Relaxed structures: Fd-3m Ca2Ta2O7(110) on F-43m InP(110)

1 cell of Ca2Ta2O7(110) on 3 of InP(110), with [1-10] along [1-1-2]; the film is strained by −2.1% and −2.1% in the plane and +1.3% along its normal. The learned potential PET-MAD placed the film on the substrate, for up to three pairs of terminations. DFT then relaxed up to 6 Å on each side of the interface, with the rest of the substrate held and the rest of the film rigid, and the same atoms of each slab alone.

The interface (20 Ca, 33 In, 70 O, 33 P and 20 Ta atoms), relaxed in r2SCAN+rVV10:
176
Lattice="4.162 5.886 0 -8.3241 5.886 0 0 0 56" pbc="T T F"
P -2.083 4.235 6.745
P 2.079 4.235 6.745
P -2.083 10.121 6.745
In -4.165 5.468 7.406
In -0.003 5.468 7.406
In -4.165 11.354 7.406
In -2.078 2.93 8.965
In -6.24 8.816 8.965
In -2.078 8.816 8.965
P 0.002 1.466 9.065
P -4.16 7.352 9.065
P 0.002 7.352 9.065
P -2.08 4.383 11.099
P 2.082 4.383 11.099
P -2.08 10.269 11.099
In -4.16 5.865 11.159
In 0.002 5.865 11.159
In -4.16 11.752 11.159
P 0 1.472 13.205
In -2.081 2.943 13.205
In 2.081 2.943 13.205
P -4.162 7.357 13.205
P 0 7.357 13.205
In -2.081 8.829 13.205
In 0 0 15.286
P -6.243 4.414 15.286
P -2.081 4.415 15.286
P 2.081 4.415 15.286
In -4.162 5.886 15.286
In 0 5.886 15.286
P 0 1.472 17.367
In -2.081 2.943 17.367
In 2.081 2.943 17.367
P -4.162 7.357 17.367
P 0 7.357 17.367
In -2.081 8.829 17.367
In 0 0 19.448
P -6.243 4.414 19.448
P -2.081 4.415 19.448
P 2.081 4.415 19.448
In -4.162 5.886 19.448
In 0 5.886 19.448
P 0 1.472 21.529
In -2.081 2.943 21.529
In 2.081 2.943 21.529
P -4.162 7.357 21.529
P 0 7.357 21.529
In -2.081 8.829 21.529
P -2.074 4.369 23.627
P 2.054 4.441 23.59
In -4.147 5.842 23.553
In -0.032 5.907 23.634
In -4.152 11.76 23.597
P -2.07 10.261 23.657
P -4.174 7.473 25.525
P 0.006 1.466 25.702
In -2.124 2.869 25.713
In 2.062 2.999 25.689
P 0.001 7.278 25.806
In -2.029 8.829 25.821
In -4.364 5.707 27.242
In -4.178 11.347 27.375
P -2.231 4.521 27.608
In 0.13 5.417 27.612
P 2.19 4.054 27.985
P -2.064 10.159 28.036
O -0.153 5.483 29.777
O -1.706 2.803 30.09
Ta -1.84 4.611 30.27
Ca 0.048 7.859 30.381
O -3.81 4.459 30.631
O -2.307 6.735 30.599
O -1.826 9.173 31.615
O -4.7 6.76 31.914
Ca 1.196 4.874 31.959
Ca -0.938 1.884 32.121
O -1.392 4.55 32.144
Ta -4.982 4.869 32.13
O 3.559 5.381 32.086
Ta -2.981 7.666 32.081
O 0.945 7.168 32.158
O 0.996 2.783 32.294
O -6.354 5.298 33.44
O -3.889 8.849 33.398
O -3.84 4.367 33.483
O -2.155 6.802 33.491
Ta -4.109 10.765 33.715
Ca -6.156 7.833 33.885
Ta -1.883 4.822 34.029
Ca 0.209 7.731 34.146
O -0.108 0.845 34.406
O -1.749 2.972 34.394
O 2.429 4.454 34.401
O -0.118 5.308 34.427
Ta -0.869 1.864 35.836
O 0.712 2.971 35.826
Ta 1.225 4.833 35.84
O -2.551 5.277 35.801
O 1.607 6.754 35.838
O -5.118 7.089 35.802
Ca -3.062 7.9 35.845
O -0.924 8.539 35.849
O -3.495 10.349 35.83
Ca -5.2 4.88 35.86
O -0.091 0.852 37.268
O -1.717 2.954 37.261
O 2.442 4.434 37.262
O -0.082 5.257 37.263
Ta -1.941 4.845 37.683
Ca -6.101 7.788 37.685
Ca 0.136 7.789 37.685
Ta -4.025 10.733 37.685
O -3.802 4.436 38.105
O -6.325 5.257 38.105
O -2.17 6.737 38.105
O -3.792 8.842 38.107
Ca -0.902 1.906 39.55
O 1.196 2.627 39.55
O -1.375 4.448 39.55
Ta -5.064 4.846 39.548
Ca 1.179 4.845 39.549
O -4.62 6.739 39.548
O 1.164 7.065 39.55
O -4.592 11.128 39.549
Ta -2.982 7.788 39.55
O -1.343 8.837 39.552
O -3.801 4.434 40.992
O -6.325 5.257 40.993
O -2.172 6.738 40.999
O -3.798 8.84 40.992
Ta -1.944 4.847 41.415
Ca -6.107 7.789 41.416
Ca 0.142 7.788 41.416
Ta -4.022 10.731 41.414
O -0.089 0.851 41.836
O -1.711 2.957 41.838
O 2.441 4.436 41.836
O -0.082 5.257 41.835
Ta -0.901 1.902 43.281
O 0.738 2.951 43.282
Ca -5.064 4.845 43.28
Ta 1.179 4.846 43.279
O -2.511 5.242 43.28
O 1.623 6.739 43.278
O -5.079 7.065 43.281
Ca -2.983 7.792 43.28
O -0.885 8.513 43.281
O -3.456 10.334 43.281
O -0.13 0.861 44.695
O -1.785 2.975 44.701
O 2.422 4.464 44.691
O -0.127 5.318 44.7
Ca 0.241 7.715 45.014
Ta -1.898 4.814 45.075
Ca -6.154 7.826 45.178
Ta -4.083 10.774 45.328
O -3.836 4.385 45.622
O -2.135 6.785 45.62
O -6.353 5.329 45.68
O -3.857 8.845 45.675
O 1.013 2.758 46.823
O -1.372 4.445 46.94
Ta -4.972 4.883 47.01
O 3.59 5.349 46.988
O 1.028 7.16 46.99
Ta -2.979 7.693 47.009
Ca -0.877 1.827 47.141
Ca 1.262 4.85 47.149
O -4.687 6.793 47.184
O -1.874 9.216 47.523
O -3.855 4.538 48.511
O -2.282 6.756 48.511
Ta -1.764 4.722 48.748
Ca 0.159 7.776 48.815
O -1.852 2.953 49.258
O -0.126 5.39 49.259

The strained slab of Fd-3m Ca2Ta2O7(110) alone (20 Ca, 70 O and 20 Ta atoms), relaxed in r2SCAN+rVV10:
110
Lattice="4.162 5.886 0 -8.3241 5.886 0 0 0 33.6" pbc="T T F"
O -1.859 2.955 7.097
O -0.134 5.394 7.099
Ca 0.151 7.777 7.525
Ta -1.774 4.724 7.606
O -3.863 4.538 7.825
O -2.297 6.754 7.824
O -1.874 9.209 8.818
Ca -0.91 1.873 9.212
Ca 1.201 4.859 9.212
O -4.687 6.783 9.184
Ta -4.969 4.872 9.329
O 3.568 5.361 9.313
Ta -2.979 7.686 9.329
O -1.375 4.44 9.405
O 0.999 7.177 9.361
O 1.008 2.756 9.503
O -3.833 4.362 10.696
O -6.352 5.313 10.676
O -2.12 6.784 10.695
O -3.856 8.842 10.675
Ta -4.09 10.775 10.947
Ca -6.154 7.82 11.117
Ta -1.903 4.814 11.3
Ca 0.228 7.722 11.362
O -0.115 0.845 11.637
O 2.434 4.45 11.634
O -1.762 2.976 11.663
O -0.124 5.294 11.661
O -2.566 5.284 13.041
O -5.114 7.085 13.041
Ta -0.867 1.853 13.074
O 0.715 2.962 13.062
Ta 1.232 4.822 13.071
Ca -5.212 4.876 13.079
O 1.61 6.743 13.074
Ca -3.064 7.912 13.078
O -0.914 8.529 13.069
O -3.49 10.351 13.071
O -0.088 0.846 14.508
O -1.714 2.948 14.501
O 2.445 4.428 14.501
O -0.079 5.251 14.502
Ta -1.938 4.838 14.922
Ca -6.098 7.781 14.925
Ca 0.139 7.782 14.925
Ta -4.022 10.727 14.924
O -3.799 4.429 15.345
O -6.322 5.25 15.344
O -2.168 6.73 15.345
O -3.789 8.836 15.347
Ca -0.899 1.9 16.789
O 1.199 2.62 16.789
O -1.372 4.442 16.789
Ta -5.061 4.839 16.788
Ca 1.182 4.838 16.788
O -4.617 6.732 16.787
O 1.167 7.059 16.789
Ta -2.979 7.781 16.79
O -1.34 8.83 16.791
O -4.589 11.122 16.789
O -3.798 4.428 18.232
O -6.322 5.251 18.233
O -2.169 6.732 18.238
O -3.795 8.834 18.232
Ta -1.941 4.841 18.655
Ca -6.104 7.782 18.655
Ca 0.145 7.781 18.655
Ta -4.019 10.724 18.653
O -0.087 0.844 19.076
O -1.708 2.95 19.078
O 2.444 4.429 19.076
O -0.079 5.25 19.075
Ta -0.898 1.895 20.52
O 0.741 2.944 20.522
Ca -5.061 4.838 20.519
Ta 1.182 4.839 20.518
O -2.508 5.236 20.519
O 1.626 6.732 20.518
O -5.077 7.059 20.52
Ca -2.98 7.786 20.52
O -0.882 8.506 20.52
O -3.453 10.328 20.52
O -0.127 0.854 21.934
O -1.782 2.969 21.94
O 2.425 4.458 21.93
O -0.124 5.311 21.939
Ta -1.895 4.808 22.315
Ca 0.244 7.708 22.253
Ca -6.151 7.82 22.417
Ta -4.08 10.767 22.567
O -3.833 4.378 22.862
O -6.35 5.322 22.92
O -2.132 6.778 22.86
O -3.855 8.839 22.915
O 1.016 2.752 24.063
O -1.37 4.438 24.18
Ta -4.969 4.876 24.249
O 3.592 5.343 24.228
O 1.031 7.153 24.23
Ta -2.976 7.686 24.249
Ca -0.874 1.821 24.38
Ca 1.265 4.843 24.389
O -4.684 6.787 24.424
O -1.871 9.21 24.763
O -3.852 4.531 25.75
O -2.279 6.75 25.75
Ta -1.762 4.715 25.987
Ca 0.162 7.77 26.054
O -1.849 2.946 26.497
O -0.123 5.384 26.499
